Relaxed structures from a DFT study of Cr on Cu's site at the 1/2⟨110⟩ edge dislocation in Cu (Fm-3m)

They can include metastable forms and reference structures, such as a clean host or a free molecule. Learned potentials proposed many of the starting structures, and made any amorphous part.

The defect in the dipole's cell (CrCu743, net moment 3.3 μB), relaxed in PBEsol with the first 502 atoms held:
744
Lattice="39.2928 0 0 0.0652 24.6673 2.1821 0 0 8.7284" pbc="T T T"
Cu 12.999 1.242 0.629
Cu 15.63 1.194 0.639
Cu 18.799 7.198 0.646
Cu 26.096 0.787 0.714
Cu 28.706 0.751 0.716
Cu 31.32 0.75 0.717
Cu 33.928 0.782 0.716
Cu 23.487 0.863 0.704
Cu 36.534 0.855 0.705
Cu 20.872 0.974 0.684
Cu 39.145 0.963 0.687
Cu 18.251 1.096 0.66
Cu 4.413 7.314 0.707
Cu 16.393 7.328 0.745
Cu 6.801 7.376 0.841
Cu 14.007 7.36 0.882
Cu 9.194 7.347 0.952
Cu 11.606 7.337 0.968
Cu 11.69 3.262 1.247
Cu 1.09 3.043 1.344
Cu 19.637 3.057 1.338
Cu 3.714 3.163 1.313
Cu 6.355 3.248 1.277
Cu 14.358 3.248 1.267
Cu 17.007 3.177 1.303
Cu 9.016 3.266 1.251
Cu 25.071 9.005 1.345
Cu 27.552 8.967 1.328
Cu 30.038 8.955 1.322
Cu 32.524 8.962 1.328
Cu 35.009 8.998 1.342
Cu 27.433 2.8 1.384
Cu 30.016 2.782 1.385
Cu 32.599 2.797 1.386
Cu 35.184 2.846 1.381
Cu 22.25 2.94 1.364
Cu 24.846 2.852 1.379
Cu 37.776 2.931 1.367
Cu 22.6 9.085 1.366
Cu 37.483 9.075 1.36
Cu 0.648 9.191 1.385
Cu 20.147 9.207 1.397
Cu 17.708 9.346 1.448
Cu 25.18 15.216 1.362
Cu 34.923 15.206 1.37
Cu 22.742 15.31 1.433
Cu 15.269 9.433 1.52
Cu 20.303 15.45 1.482
Cu 17.848 15.568 1.511
Cu 12.832 9.444 1.587
Cu 10.356 5.27 1.825
Cu 13.034 5.269 1.841
Cu 4.961 5.233 1.935
Cu 15.742 5.24 1.909
Cu 7.671 5.276 1.856
Cu 28.846 17.306 1.912
Cu 31.258 17.299 1.918
Cu 21.044 5.02 2.031
Cu 38.989 5.01 2.039
Cu 2.3 5.124 2.001
Cu 18.425 5.138 1.986
Cu 26.448 17.282 2.005
Cu 33.654 17.268 2.021
Cu 28.745 4.833 2.072
Cu 31.298 4.831 2.073
Cu 23.625 4.925 2.056
Cu 26.189 4.862 2.068
Cu 33.853 4.858 2.071
Cu 36.414 4.918 2.061
Cu 28.811 11.034 2.053
Cu 31.277 11.031 2.054
Cu 33.744 11.046 2.075
Cu 23.883 11.112 2.106
Cu 26.346 11.054 2.075
Cu 36.209 11.102 2.103
Cu 21.429 11.22 2.137
Cu 24.061 17.325 2.143
Cu 18.982 11.357 2.171
Cu 16.533 11.468 2.212
Cu 21.652 17.459 2.234
Cu 27.432 23.404 2.246
Cu 30.076 23.39 2.249
Cu 32.718 23.4 2.246
Cu 24.803 23.457 2.235
Cu 35.344 23.451 2.234
Cu 22.181 23.559 2.213
Cu 19.561 23.681 2.189
Cu 16.947 23.789 2.17
Cu 19.193 17.585 2.266
Cu 14.316 1.224 2.814
Cu 16.941 1.15 2.831
Cu 24.998 6.94 2.784
Cu 27.512 6.899 2.781
Cu 30.03 6.886 2.78
Cu 32.547 6.896 2.782
Cu 35.064 6.934 2.784
Cu 22.495 7.017 2.787
Cu 37.572 7.008 2.784
Cu 0.765 7.115 2.794
Cu 20.02 7.13 2.805
Cu 3.209 7.248 2.841
Cu 25.143 13.148 2.826
Cu 27.597 13.119 2.782
Cu 30.048 13.114 2.764
Cu 32.5 13.112 2.784
Cu 34.956 13.138 2.828
Cu 30.013 0.746 2.898
Cu 24.791 0.82 2.893
Cu 27.4 0.765 2.898
Cu 32.625 0.761 2.899
Cu 35.231 0.814 2.894
Cu 22.18 0.915 2.877
Cu 37.838 0.906 2.879
Cu 19.562 1.036 2.854
Cu 17.591 7.269 2.869
Cu 22.69 13.235 2.871
Cu 20.244 13.369 2.907
Cu 17.794 13.494 2.938
Cu 5.608 7.36 2.953
Cu 15.2 7.36 2.996
Cu 20.692 19.578 3.042
Cu 18.099 19.684 3.009
Cu 12.81 7.347 3.118
Cu 7.995 7.365 3.088
Cu 23.334 19.458 3.099
Cu 10.399 7.336 3.155
Cu 26.039 19.384 3.182
Cu 28.735 19.375 3.229
Cu 31.409 19.37 3.226
Cu 34.108 19.375 3.173
Cu 7.683 3.263 3.444
Cu 10.353 3.264 3.428
Cu 13.026 3.259 3.437
Cu 20.946 2.996 3.534
Cu 39.077 2.984 3.539
Cu 2.4 3.104 3.512
Cu 18.324 3.12 3.504
Cu 5.032 3.214 3.477
Cu 15.685 3.222 3.467
Cu 23.833 9.04 3.537
Cu 26.311 8.982 3.518
Cu 28.795 8.958 3.506
Cu 31.281 8.956 3.506
Cu 33.767 8.975 3.517
Cu 36.248 9.031 3.533
Cu 26.4 15.2 3.506
Cu 28.835 15.202 3.456
Cu 31.267 15.197 3.458
Cu 33.703 15.189 3.514
Cu 26.14 2.821 3.565
Cu 28.725 2.787 3.567
Cu 31.308 2.786 3.568
Cu 33.891 2.817 3.567
Cu 23.549 2.892 3.555
Cu 36.479 2.884 3.558
Cu 21.371 9.142 3.562
Cu 38.715 9.129 3.553
Cu 18.926 9.278 3.602
Cu 36.143 15.245 3.589
Cu 23.96 15.253 3.582
Cu 21.523 15.38 3.643
Cu 14.05 9.445 3.74
Cu 16.489 9.4 3.664
Cu 19.077 15.513 3.68
Cu 16.613 15.611 3.704
Cu 22.108 21.536 3.732
Cu 19.487 21.659 3.703
Cu 16.885 21.76 3.683
Cu 24.745 21.429 3.769
Cu 27.402 21.386 3.801
Cu 30.075 21.38 3.811
Cu 32.746 21.379 3.798
Cu 35.399 21.422 3.766
Cu 9.018 5.274 4.016
Cu 11.693 5.269 4.009
Cu 17.093 5.196 4.133
Cu 6.315 5.265 4.074
Cu 14.385 5.262 4.051
Cu 27.644 17.294 4.13
Cu 30.053 17.308 4.084
Cu 32.459 17.282 4.141
Cu 24.909 4.889 4.246
Cu 35.132 4.884 4.25
Cu 22.338 4.968 4.228
Cu 37.699 4.961 4.234
Cu 0.993 5.065 4.204
Cu 19.741 5.077 4.194
Cu 3.622 5.183 4.154
Cu 27.579 11.041 4.244
Cu 30.044 11.031 4.232
Cu 32.511 11.035 4.245
Cu 27.468 4.844 4.253
Cu 30.021 4.828 4.255
Cu 32.575 4.841 4.255
Cu 25.114 11.077 4.273
Cu 34.978 11.068 4.271
Cu 37.438 11.149 4.3
Cu 22.654 11.16 4.304
Cu 20.205 11.288 4.336
Cu 25.255 17.287 4.257
Cu 34.846 17.277 4.274
Cu 15.642 23.831 4.346
Cu 17.758 11.419 4.373
Cu 15.305 11.501 4.418
Cu 22.862 17.388 4.38
Cu 20.428 17.526 4.438
Cu 26.115 23.425 4.424
Cu 28.753 23.394 4.43
Cu 31.399 23.391 4.43
Cu 34.033 23.419 4.424
Cu 23.492 23.503 4.407
Cu 36.653 23.495 4.406
Cu 20.87 23.62 4.383
Cu 18.253 23.739 4.361
Cu 17.949 17.636 4.453
Cu 20.872 0.974 5.048
Cu 18.251 1.096 5.024
Cu 12.999 1.242 4.993
Cu 15.63 1.194 5.003
Cu 26.254 6.915 4.964
Cu 28.771 6.889 4.962
Cu 31.288 6.888 4.963
Cu 33.806 6.911 4.966
Cu 23.744 6.974 4.967
Cu 36.32 6.966 4.966
Cu 21.253 7.069 4.975
Cu 38.819 7.058 4.969
Cu 1.993 7.179 4.992
Cu 18.799 7.198 5.011
Cu 26.37 13.128 4.984
Cu 28.823 13.116 4.951
Cu 31.274 13.112 4.952
Cu 33.728 13.119 4.987
Cu 23.916 13.183 5.031
Cu 36.183 13.174 5.033
Cu 26.096 0.787 5.079
Cu 28.706 0.751 5.08
Cu 31.32 0.75 5.081
Cu 33.928 0.782 5.08
Cu 23.487 0.863 5.068
Cu 36.534 0.855 5.07
Cu 39.145 0.963 5.051
Cu 4.413 7.314 5.071
Cu 16.393 7.328 5.109
Cu 21.467 13.3 5.072
Cu 19.02 13.436 5.105
Cu 16.565 13.54 5.136
Cu 6.801 7.376 5.206
Cu 14.007 7.36 5.246
Cu 22.005 19.517 5.248
Cu 19.391 19.634 5.205
Cu 16.812 19.727 5.182
Cu 9.194 7.347 5.316
Cu 11.606 7.337 5.332
Cu 24.681 19.411 5.322
Cu 35.464 19.403 5.313
Cu 27.392 19.376 5.395
Cu 30.071 19.374 5.415
Cu 32.754 19.367 5.389
Cu 6.355 3.248 5.641
Cu 14.358 3.248 5.632
Cu 9.016 3.266 5.615
Cu 11.69 3.262 5.612
Cu 30.051 15.202 5.632
Cu 27.433 2.8 5.749
Cu 35.184 2.846 5.746
Cu 22.25 2.94 5.728
Cu 24.846 2.852 5.743
Cu 37.776 2.931 5.731
Cu 1.09 3.043 5.708
Cu 19.637 3.057 5.702
Cu 3.714 3.163 5.677
Cu 17.007 3.177 5.668
Cu 25.071 9.005 5.709
Cu 27.552 8.967 5.693
Cu 30.038 8.955 5.686
Cu 32.524 8.962 5.692
Cu 35.009 8.998 5.707
Cu 22.6 9.085 5.73
Cu 37.483 9.075 5.724
Cu 25.18 15.216 5.727
Cu 27.619 15.199 5.657
Cu 32.484 15.189 5.662
Cu 34.923 15.206 5.734
Cu 30.016 2.782 5.75
Cu 32.599 2.797 5.75
Cu 0.648 9.191 5.75
Cu 20.147 9.207 5.761
Cu 17.708 9.346 5.812
Cu 22.742 15.31 5.798
Cu 20.303 15.45 5.846
Cu 15.269 9.433 5.884
Cu 17.848 15.568 5.875
Cu 23.424 21.477 5.933
Cu 20.795 21.598 5.898
Cu 18.184 21.713 5.874
Cu 12.832 9.444 5.951
Cu 26.071 21.399 5.969
Cu 28.737 21.382 5.991
Cu 31.411 21.378 5.99
Cu 34.075 21.391 5.966
Cu 7.671 5.276 6.22
Cu 10.356 5.27 6.189
Cu 13.034 5.268 6.205
Cu 18.425 5.138 6.35
Cu 4.961 5.233 6.299
Cu 15.742 5.24 6.273
Cu 28.846 17.306 6.276
Cu 31.258 17.299 6.282
Cu 28.745 4.833 6.436
Cu 31.298 4.831 6.437
Cu 23.625 4.925 6.421
Cu 26.189 4.862 6.432
Cu 33.853 4.858 6.435
Cu 36.414 4.918 6.425
Cu 21.044 5.02 6.395
Cu 38.989 5.01 6.403
Cu 2.3 5.124 6.365
Cu 28.811 11.034 6.417
Cu 31.277 11.031 6.418
Cu 33.744 11.046 6.439
Cu 26.346 11.054 6.439
Cu 26.448 17.282 6.369
Cu 33.654 17.268 6.385
Cu 23.883 11.112 6.471
Cu 36.209 11.102 6.468
Cu 21.429 11.22 6.501
Cu 18.982 11.357 6.535
Cu 24.061 17.325 6.507
Cu 16.947 23.789 6.534
Cu 16.533 11.468 6.577
Cu 21.652 17.459 6.599
Cu 19.193 17.585 6.631
Cu 27.432 23.404 6.61
Cu 30.076 23.39 6.613
Cu 32.718 23.4 6.61
Cu 24.803 23.457 6.599
Cu 35.344 23.451 6.598
Cu 22.181 23.559 6.577
Cu 19.561 23.681 6.553
Cu 24.998 6.94 7.148
Cu 27.512 6.899 7.145
Cu 30.03 6.886 7.144
Cu 32.547 6.896 7.146
Cu 35.064 6.934 7.148
Cu 37.572 7.008 7.148
Cu 27.597 13.119 7.146
Cu 30.049 13.114 7.128
Cu 32.5 13.112 7.148
Cu 22.18 0.915 7.241
Cu 37.838 0.906 7.243
Cu 19.562 1.036 7.218
Cu 14.316 1.224 7.178
Cu 16.941 1.15 7.195
Cu 22.495 7.017 7.151
Cu 0.765 7.115 7.157
Cu 20.02 7.13 7.168
Cu 3.209 7.248 7.204
Cu 17.591 7.269 7.233
Cu 25.143 13.148 7.19
Cu 34.956 13.138 7.192
Cu 22.69 13.235 7.235
Cu 30.013 0.746 7.262
Cu 24.791 0.82 7.256
Cu 27.4 0.765 7.262
Cu 32.625 0.761 7.263
Cu 35.231 0.814 7.258
Cu 5.608 7.36 7.316
Cu 20.244 13.369 7.271
Cu 17.794 13.494 7.303
Cu 15.2 7.36 7.36
Cu 20.692 19.578 7.406
Cu 18.099 19.684 7.374
Cu 10.399 7.336 7.519
Cu 12.809 7.347 7.482
Cu 7.995 7.365 7.452
Cu 26.039 19.384 7.546
Cu 34.108 19.375 7.537
Cu 23.334 19.458 7.463
Cu 28.735 19.375 7.593
Cu 31.409 19.37 7.59
Cu 5.032 3.214 7.841
Cu 15.685 3.222 7.83
Cu 7.683 3.263 7.808
Cu 10.353 3.264 7.792
Cu 13.026 3.259 7.801
Cu 28.835 15.202 7.82
Cu 31.267 15.197 7.823
Cu 26.14 2.821 7.929
Cu 28.725 2.787 7.931
Cu 31.308 2.786 7.932
Cu 33.891 2.817 7.931
Cu 23.549 2.892 7.919
Cu 36.479 2.884 7.921
Cu 20.946 2.996 7.898
Cu 39.077 2.984 7.902
Cu 2.4 3.104 7.875
Cu 18.324 3.12 7.868
Cu 23.833 9.04 7.901
Cu 26.311 8.982 7.882
Cu 28.795 8.958 7.869
Cu 31.281 8.956 7.869
Cu 33.767 8.975 7.881
Cu 36.248 9.031 7.896
Cu 21.371 9.142 7.926
Cu 38.715 9.129 7.917
Cu 26.4 15.2 7.871
Cu 33.703 15.189 7.878
Cu 23.96 15.253 7.947
Cu 18.926 9.278 7.965
Cu 16.489 9.4 8.028
Cu 36.143 15.245 7.954
Cu 21.523 15.379 8.007
Cu 19.077 15.513 8.045
Cu 16.885 21.76 8.048
Cu 14.05 9.445 8.104
Cu 16.613 15.611 8.069
Cu 24.745 21.429 8.134
Cu 35.399 21.422 8.13
Cu 22.108 21.536 8.097
Cu 19.487 21.659 8.067
Cu 27.402 21.386 8.165
Cu 30.075 21.38 8.176
Cu 32.746 21.379 8.162
Cu 6.315 5.265 8.438
Cu 9.018 5.274 8.38
Cu 11.693 5.269 8.373
Cu 14.385 5.262 8.414
Cu 30.053 17.308 8.448
Cu 3.622 5.183 8.518
Cu 17.093 5.196 8.497
Cu 27.644 17.294 8.494
Cu 32.459 17.282 8.506
Cu 27.468 4.844 8.616
Cu 30.021 4.828 8.618
Cu 32.575 4.841 8.619
Cu 24.909 4.889 8.609
Cu 35.132 4.884 8.613
Cu 22.338 4.968 8.592
Cu 37.699 4.961 8.597
Cu 0.993 5.065 8.568
Cu 19.741 5.077 8.558
Cu 27.579 11.041 8.608
Cu 30.044 11.031 8.596
Cu 32.511 11.035 8.608
Cu 25.114 11.077 8.637
Cu 34.978 11.068 8.635
Cu 25.255 17.287 8.622
Cu 34.846 17.277 8.638
Cu 37.438 11.149 8.663
Cu 22.654 11.16 8.668
Cu 20.205 11.288 8.699
Cu 17.758 11.419 8.737
Cu 22.862 17.388 8.744
Cu 20.87 23.62 8.748
Cu 18.253 23.739 8.725
Cu 15.642 23.831 8.711
Cu 15.305 11.501 8.782
Cu 20.428 17.526 8.803
Cu 17.949 17.636 8.818
Cu 26.115 23.425 8.789
Cu 28.753 23.394 8.795
Cu 31.399 23.391 8.795
Cu 34.033 23.419 8.789
Cu 23.492 23.503 8.771
Cu 36.653 23.495 8.771
Cu 26.254 6.915 9.328
Cu 28.771 6.889 9.326
Cu 31.288 6.888 9.327
Cu 33.806 6.911 9.329
Cu 23.744 6.974 9.331
Cu 36.32 6.966 9.33
Cu 21.253 7.069 9.338
Cu 38.819 7.058 9.332
Cu 26.37 13.128 9.349
Cu 28.823 13.116 9.315
Cu 31.274 13.112 9.317
Cu 1.993 7.179 9.356
Cu 33.728 13.119 9.352
Cu 23.916 13.183 9.396
Cu 36.183 13.174 9.398
Cu 21.467 13.3 9.436
Cu 19.02 13.436 9.47
Cu 16.565 13.54 9.501
Cu 16.812 19.727 9.546
Cu 22.005 19.517 9.613
Cu 19.391 19.634 9.57
Cu 24.681 19.411 9.687
Cu 35.464 19.403 9.677
Cu 27.392 19.376 9.76
Cu 30.071 19.374 9.78
Cu 32.754 19.367 9.753
Cu 27.619 15.199 10.022
Cu 30.051 15.202 9.997
Cu 32.484 15.189 10.027
Cu 18.184 21.713 10.239
Cu 26.071 21.399 10.334
Cu 34.075 21.391 10.331
Cu 23.424 21.477 10.297
Cu 20.795 21.598 10.263
Cu 28.737 21.382 10.356
Cu 31.411 21.378 10.355
Cu 5.089 1.186 0.642
Cu 7.713 1.242 0.629
Cu 10.354 1.254 0.626
Cu 2.47 1.083 0.664
Cu 3.089 9.328 1.431
Cu 37.36 15.303 1.439
Cu 5.526 9.431 1.499
Cu 0.507 15.44 1.486
Cu 2.962 15.56 1.513
Cu 5.437 15.639 1.539
Cu 15.377 15.643 1.532
Cu 12.895 15.679 1.547
Cu 10.4 9.442 1.607
Cu 7.966 9.454 1.573
Cu 7.922 15.679 1.554
Cu 10.409 15.69 1.552
Cu 38.664 11.207 2.131
Cu 1.818 11.342 2.164
Cu 4.266 11.46 2.204
Cu 36.04 17.319 2.158
Cu 38.453 17.452 2.244
Cu 37.962 23.55 2.214
Cu 1.287 23.67 2.192
Cu 3.9 23.78 2.17
Cu 6.506 23.861 2.155
Cu 9.114 23.894 2.157
Cu 11.728 23.894 2.16
Cu 14.339 23.863 2.161
Cu 6.72 11.516 2.253
Cu 9.175 11.532 2.287
Cu 11.626 11.528 2.29
Cu 14.078 11.518 2.259
Cu 1.621 17.576 2.271
Cu 4.109 17.67 2.275
Cu 6.637 17.729 2.275
Cu 14.191 17.732 2.275
Cu 16.7 17.678 2.273
Cu 9.169 17.755 2.277
Cu 11.677 17.756 2.278
Cu 3.779 1.139 2.834
Cu 6.399 1.221 2.815
Cu 9.031 1.252 2.809
Cu 11.678 1.251 2.809
Cu 1.16 1.023 2.858
Cu 37.407 13.226 2.871
Cu 0.559 13.357 2.906
Cu 3.008 13.483 2.937
Cu 5.47 13.569 2.97
Cu 7.937 13.606 2.997
Cu 10.405 13.611 3.007
Cu 12.87 13.603 2.996
Cu 15.335 13.572 2.969
Cu 0.146 19.568 3.04
Cu 2.736 19.674 3.01
Cu 5.305 19.755 2.983
Cu 7.866 19.802 2.977
Cu 10.42 19.816 2.987
Cu 12.974 19.804 2.988
Cu 15.531 19.761 2.993
Cu 36.805 19.451 3.092
Cu 1.869 9.258 3.587
Cu 4.307 9.388 3.644
Cu 38.578 15.371 3.648
Cu 6.747 9.449 3.721
Cu 1.73 15.502 3.683
Cu 4.194 15.602 3.705
Cu 6.678 15.664 3.729
Cu 9.17 15.684 3.733
Cu 11.655 15.685 3.733
Cu 14.137 15.665 3.722
Cu 38.031 21.528 3.732
Cu 1.356 21.648 3.704
Cu 3.957 21.751 3.682
Cu 6.545 21.831 3.661
Cu 14.297 21.828 3.675
Cu 9.128 21.857 3.67
Cu 11.712 21.858 3.673
Cu 9.184 9.447 3.779
Cu 11.616 9.439 3.785
Cu 0.595 11.273 4.329
Cu 5.203 23.825 4.344
Cu 7.809 23.881 4.338
Cu 10.42 23.898 4.34
Cu 13.033 23.883 4.342
Cu 3.039 11.401 4.364
Cu 5.492 11.496 4.408
Cu 37.241 17.383 4.392
Cu 0.385 17.517 4.443
Cu 5.367 17.703 4.439
Cu 7.907 17.745 4.44
Cu 39.272 23.609 4.384
Cu 2.595 23.728 4.362
Cu 7.949 11.527 4.453
Cu 10.403 11.524 4.474
Cu 12.851 11.525 4.46
Cu 2.862 17.626 4.459
Cu 12.935 17.747 4.457
Cu 15.446 17.709 4.456
Cu 10.423 17.757 4.462
Cu 2.469 1.083 5.028
Cu 5.089 1.187 5.006
Cu 7.713 1.242 4.993
Cu 10.354 1.255 4.99
Cu 38.63 13.289 5.072
Cu 1.782 13.423 5.105
Cu 4.233 13.522 5.132
Cu 6.703 13.585 5.165
Cu 9.176 13.6 5.184
Cu 11.638 13.609 5.187
Cu 14.102 13.593 5.167
Cu 38.131 19.509 5.244
Cu 1.446 19.624 5.204
Cu 4.025 19.717 5.18
Cu 6.586 19.799 5.154
Cu 9.14 19.81 5.166
Cu 11.695 19.812 5.169
Cu 14.251 19.786 5.172
Cu 3.089 9.327 5.795
Cu 37.36 15.303 5.804
Cu 5.526 9.43 5.863
Cu 7.967 9.453 5.937
Cu 0.505 15.44 5.851
Cu 2.958 15.556 5.877
Cu 5.427 15.621 5.892
Cu 15.377 15.643 5.896
Cu 7.931 15.661 5.907
Cu 10.413 15.686 5.917
Cu 12.896 15.678 5.911
Cu 36.717 21.47 5.931
Cu 39.342 21.589 5.898
Cu 2.659 21.703 5.874
Cu 5.251 21.797 5.856
Cu 13.004 21.848 5.855
Cu 15.59 21.799 5.86
Cu 7.838 21.85 5.85
Cu 10.42 21.861 5.854
Cu 10.4 9.441 5.972
Cu 38.664 11.208 6.496
Cu 1.818 11.341 6.529
Cu 36.037 17.319 6.522
Cu 3.899 23.781 6.535
Cu 6.506 23.861 6.522
Cu 9.115 23.895 6.522
Cu 11.727 23.895 6.523
Cu 14.339 23.863 6.525
Cu 4.265 11.458 6.569
Cu 6.72 11.517 6.615
Cu 14.078 11.518 6.624
Cu 38.448 17.452 6.608
Cu 1.608 17.576 6.635
Cu 4.099 17.67 6.639
Cr 6.637 17.73 6.64
Cu 14.196 17.732 6.64
Cu 16.703 17.677 6.637
Cu 9.178 17.756 6.641
Cu 11.69 17.756 6.642
Cu 37.962 23.55 6.577
Cu 1.288 23.67 6.555
Cu 9.175 11.53 6.651
Cu 11.625 11.528 6.655
Cu 1.158 1.025 7.223
Cu 3.78 1.139 7.199
Cu 6.399 1.223 7.179
Cu 9.031 1.252 7.173
Cu 11.68 1.253 7.175
Cu 37.408 13.226 7.235
Cu 0.561 13.357 7.272
Cu 3.011 13.485 7.302
Cu 5.47 13.564 7.333
Cu 15.334 13.572 7.334
Cu 7.937 13.6 7.361
Cu 10.403 13.613 7.371
Cu 12.869 13.604 7.362
Cu 0.144 19.568 7.404
Cu 2.73 19.678 7.373
Cu 5.292 19.773 7.36
Cu 7.878 19.822 7.355
Cu 10.425 19.819 7.351
Cu 12.975 19.804 7.352
Cu 15.531 19.761 7.357
Cu 36.805 19.451 7.456
Cu 1.87 9.259 7.951
Cu 4.307 9.388 8.009
Cu 38.579 15.372 8.012
Cu 1.734 15.505 8.048
Cu 6.545 21.83 8.034
Cu 14.297 21.828 8.039
Cu 9.138 21.87 8.038
Cu 11.714 21.861 8.037
Cu 9.184 9.447 8.143
Cu 6.747 9.45 8.085
Cu 4.201 15.608 8.07
Cu 6.679 15.647 8.101
Cu 9.163 15.69 8.098
Cu 11.651 15.687 8.098
Cu 14.136 15.665 8.086
Cu 38.031 21.528 8.095
Cu 1.353 21.65 8.068
Cu 3.946 21.763 8.05
Cu 11.616 9.441 8.15
Cu 0.596 11.274 8.694
Cu 3.041 11.406 8.73
Cu 39.271 23.61 8.749
Cu 2.59 23.733 8.729
Cu 5.203 23.825 8.709
Cu 7.809 23.882 8.703
Cu 10.425 23.904 8.707
Cu 13.034 23.883 8.706
Cu 5.492 11.497 8.774
Cu 7.948 11.528 8.819
Cu 10.4 11.53 8.84
Cu 12.851 11.526 8.825
Cu 37.241 17.383 8.756
Cu 0.385 17.517 8.811
Cu 2.862 17.629 8.818
Cu 5.366 17.705 8.838
Cu 7.908 17.748 8.839
Cu 12.935 17.748 8.825
Cu 15.447 17.709 8.82
Cu 10.423 17.76 8.822
Cu 38.631 13.289 9.436
Cu 1.785 13.425 9.469
Cu 4.24 13.534 9.499
Cu 6.703 13.583 9.537
Cu 9.169 13.613 9.55
Cu 14.102 13.593 9.531
Cu 4.016 19.721 9.546
Cu 6.586 19.781 9.525
Cu 9.149 19.815 9.532
Cu 11.699 19.815 9.534
Cu 14.252 19.787 9.536
Cu 11.636 13.611 9.551
Cu 38.129 19.509 9.609
Cu 1.442 19.625 9.57
Cu 2.655 21.705 10.239
Cu 5.251 21.792 10.218
Cu 7.838 21.844 10.213
Cu 13.006 21.849 10.221
Cu 15.59 21.8 10.224
Cu 10.423 21.863 10.219
Cu 36.716 21.47 10.295
Cu 39.341 21.59 10.264
